Relaxed crystal structures

K2Ni7O14 (P-1), relaxed in r2SCAN+U:
{"group": "P-1", "cell": {"a": 7.716, "b": 12.84, "c": 13.013, "alpha": 80.83, "beta": 87.03, "gamma": 73.81}, "sites": [["K", "2i", 0.0001, 0.3362, 0.4984], ["K", "2i", 0.2432, 0.8327, 0.2494], ["K", "2i", 0.2493, 0.1676, 0.2556], ["K", "2i", 0.4885, 0.3359, 0.0021], ["Ni", "2i", 0.0119, 0.3937, 0.9798], ["Ni", "2i", 0.0517, 0.1784, 0.9449], ["Ni", "2i", 0.0901, 0.9639, 0.9111], ["Ni", "2i", 0.1269, 0.7517, 0.8776], ["Ni", "2i", 0.1569, 0.5398, 0.8399], ["Ni", "2i", 0.1962, 0.3251, 0.8026], ["Ni", "2i", 0.2362, 0.1072, 0.7692], ["Ni", "2i", 0.266, 0.8919, 0.7337], ["Ni", "2i", 0.3021, 0.6793, 0.6995], ["Ni", "2i", 0.343, 0.465, 0.6618], ["Ni", "2i", 0.384, 0.2487, 0.6274], ["Ni", "2i", 0.4113, 0.0349, 0.591], ["Ni", "2i", 0.4405, 0.8231, 0.5529], ["Ni", "2i", 0.4782, 0.6086, 0.5188], ["O", "2i", 0.0125, 0.4469, 0.8344], ["O", "2i", 0.0212, 0.3385, 0.1249], ["O", "2i", 0.0504, 0.23, 0.8019], ["O", "2i", 0.0575, 0.13, 0.0883], ["O", "2i", 0.0745, 0.0053, 0.7693], ["O", "2i", 0.0933, 0.9169, 0.0567], ["O", "2i", 0.119, 0.7987, 0.7333], ["O", "2i", 0.142, 0.7114, 0.02], ["O", "2i", 0.1438, 0.5946, 0.6984], ["O", "2i", 0.1735, 0.4935, 0.9819], ["O", "2i", 0.1955, 0.2738, 0.9455], ["O", "2i", 0.1997, 0.3701, 0.6585], ["O", "2i", 0.2322, 0.1569, 0.6265], ["O", "2i", 0.2347, 0.0577, 0.9114], ["O", "2i", 0.262, 0.9407, 0.5909], ["O", "2i", 0.2738, 0.8454, 0.8776], ["O", "2i", 0.2921, 0.7243, 0.5568], ["O", "2i", 0.3074, 0.6321, 0.8433], ["O", "2i", 0.3383, 0.4196, 0.809], ["O", "2i", 0.3385, 0.511, 0.5154], ["O", "2i", 0.3774, 0.295, 0.4828], ["O", "2i", 0.3908, 0.2119, 0.7707], ["O", "2i", 0.406, 0.0823, 0.448], ["O", "2i", 0.4161, 0.9828, 0.7337], ["O", "2i", 0.4401, 0.8766, 0.3975], ["O", "2i", 0.4494, 0.7708, 0.7079], ["O", "2i", 0.4589, 0.6646, 0.3785], ["O", "2i", 0.4834, 0.5609, 0.6634]]}

Rb4Ni11O24 (P-1), relaxed in r2SCAN+U:
{"group": "P-1", "cell": {"a": 9.63, "b": 9.604, "c": 7.89, "alpha": 94.75, "beta": 60, "gamma": 119.91}, "sites": [["Rb", "2i", 0.768, 0.925, 0.4667], ["Rb", "2i", 0.7462, 0.4256, 0.503], ["Ni", "2i", 0.1643, 0.3292, 0.0001], ["Ni", "2i", 0.3287, 0.1645, 0.0017], ["Ni", "2i", 0.1652, 0.8356, 0.0001], ["Ni", "2i", 0.3343, 0.6671, -0.0017], ["Ni", "1d", 0.5, 0, 0], ["Ni", "1e", 0.5, 0.5, 0], ["Ni", "1c", 0, 0.5, 0], ["O", "2i", 0.7415, 0.9718, 0.149], ["O", "2i", 0.9276, 0.3056, 0.1444], ["O", "2i", 0.5966, 0.642, 0.1431], ["O", "2i", 0.1079, 0.1558, 0.1506], ["O", "2i", 0.4259, 0.8073, 0.1432], ["O", "2i", 0.9246, 0.7886, 0.1513], ["O", "2i", 0.5909, 0.1392, 0.1459], ["O", "2i", 0.095, 0.6379, 0.1439], ["O", "2i", 0.4293, 0.31, 0.1465], ["O", "2i", 0.2597, 0.9733, 0.145], ["O", "2i", 0.2637, 0.4759, 0.144], ["O", "2i", 0.7614, 0.4715, 0.1449]]}

Na2Ni3O7 (P-1), relaxed in r2SCAN+U:
{"group": "P-1", "cell": {"a": 7.389, "b": 7.39, "c": 6.348, "alpha": 108.17, "beta": 59.75, "gamma": 120.41}, "sites": [["Na", "2i", 0.8268, 1.0255, 0.4438], ["Na", "2i", 0.3012, 0.6161, 0.4916], ["Ni", "2i", 0.4252, 0.1416, 0.0001], ["Ni", "2i", 0.8593, 0.2827, -0.0057], ["Ni", "2i", 0.282, 0.4244, 0.001], ["O", "2i", 0.6623, 0.8027, 0.186], ["O", "2i", 0.1373, 0.9594, 0.1914], ["O", "2i", 0.9754, 0.273, 0.1842], ["O", "2i", 0.4022, 0.3876, 0.1755], ["O", "2i", 0.5527, 0.1078, 0.1781], ["O", "2i", 0.8331, 0.5386, 0.1754], ["O", "2i", 0.2624, 0.6786, 0.1803]]}

KNi2O4 (R-3m), relaxed in r2SCAN+U:
{"group": "R-3m", "cell": {"a": 5.694, "c": 18.691}, "sites": [["K", "6c", 0, 0, 0.1651], ["Ni", "3a", 0, 0, 0], ["Ni", "9e", 0.5, 0, 0], ["O", "18h", 0.8233, 0.1767, 0.0527], ["O", "6c", 0, 0, 0.3842]]}

SrNi5Co2O14 (P-1), relaxed in r2SCAN+U:
{"group": "P-1", "cell": {"a": 7.348, "b": 7.345, "c": 6.114, "alpha": 94.61, "beta": 99.44, "gamma": 119.98}, "sites": [["Sr", "1f", 0.5, 0, 0.5], ["Co", "2i", 0.4285, 0.1446, 0], ["Ni", "1a", 0, 0, 0], ["Ni", "2i", 0.8599, 0.2874, 0.0053], ["Ni", "2i", 0.286, 0.4279, 0.0015], ["O", "2i", 0.7999, 0.8354, 0.1602], ["O", "2i", 0.2241, 0.9782, 0.1625], ["O", "2i", 0.0849, 0.2662, 0.1636], ["O", "2i", 0.514, 0.4145, 0.1614], ["O", "2i", 0.6587, 0.1266, 0.167], ["O", "2i", 0.9437, 0.555, 0.1605], ["O", "2i", 0.366, 0.6963, 0.1638]]}

SrNi2Co2O8 (P-1), no spin, relaxed in r2SCAN+U:
{"group": "P-1", "cell": {"a": 4.84, "b": 8.368, "c": 11.782, "alpha": 83.57, "beta": 86.05, "gamma": 89.99}, "sites": [["Sr", "1a", 0, 0, 0], ["Sr", "2i", 0.2518, 0.2474, 0.5011], ["Co", "2i", 0.1314, 0.1249, 0.252], ["Co", "2i", 0.6305, 0.9576, 0.2524], ["Co", "2i", 0.6305, 0.6231, 0.2491], ["Ni", "2i", 0.1324, 0.7899, 0.2522], ["Ni", "2i", 0.1301, 0.4582, 0.2497], ["Ni", "2i", 0.6315, 0.2914, 0.2499], ["O", "2i", 0.308, 0.9682, 0.1679], ["O", "2i", 0.3132, 0.3056, 0.1698], ["O", "2i", 0.3065, 0.6375, 0.1692], ["O", "2i", 0.8098, 0.1385, 0.1684], ["O", "2i", 0.8146, 0.468, 0.1687], ["O", "2i", 0.8177, 0.8051, 0.1686], ["O", "2i", 0.9522, 0.9422, 0.3373], ["O", "2i", 0.9475, 0.281, 0.3353], ["O", "2i", 0.9534, 0.6099, 0.3351], ["O", "2i", 0.4527, 0.1139, 0.3367], ["O", "2i", 0.4489, 0.4419, 0.3343], ["O", "2i", 0.4462, 0.7757, 0.3363]]}

Sr5Ni8Co10O36 (P-1), relaxed in r2SCAN+U:
{"group": "P-1", "cell": {"a": 4.844, "b": 8.381, "c": 17.477, "alpha": 90.01, "beta": 89.86, "gamma": 89.99}, "sites": [["Sr", "1a", 0, 0, 0], ["Sr", "2i", 0.3325, 0.3282, 0.3342], ["Sr", "2i", 0.8307, 0.8307, 0.3335], ["Co", "2i", 0.1721, 0.1648, 0.1683], ["Co", "2i", 0.6714, -0.0024, 0.1686], ["Co", "2i", 0.6708, 0.6627, 0.1664], ["Co", "2i", -0.001, 0.3337, 0.5001], ["Co", "2i", 0.5013, 0.1663, 0.5001], ["Ni", "2i", 0.1733, 0.8299, 0.1685], ["Ni", "2i", 0.1704, 0.4978, 0.1667], ["Ni", "2i", 0.6718, 0.331, 0.1668], ["Ni", "1b", 0, 0, 0.5], ["Ni", "1h", 0.5, 0.5, 0.5], ["O", "2i", 0.335, 0.9949, 0.1122], ["O", "2i", 0.3406, 0.3325, 0.1134], ["O", "2i", 0.334, 0.6644, 0.113], ["O", "2i", 0.837, 0.1652, 0.1124], ["O", "2i", 0.8419, 0.4949, 0.1127], ["O", "2i", 0.845, 0.8318, 0.1126], ["O", "2i", 0.0068, 0.9955, 0.2253], ["O", "2i", 0.0016, 0.3341, 0.2238], ["O", "2i", 0.0077, 0.6629, 0.2237], ["O", "2i", 0.5073, 0.1673, 0.2248], ["O", "2i", 0.503, 0.4948, 0.2231], ["O", "2i", 0.5008, 0.829, 0.2246], ["O", "2i", 0.6719, 0.0001, 0.4433], ["O", "2i", 0.665, 0.3356, 0.4434], ["O", "2i", 0.6648, 0.6642, 0.4438], ["O", "2i", 0.165, 0.1642, 0.444], ["O", "2i", 0.1719, 0.4999, 0.4433], ["O", "2i", 0.1646, 0.8357, 0.4433]]}
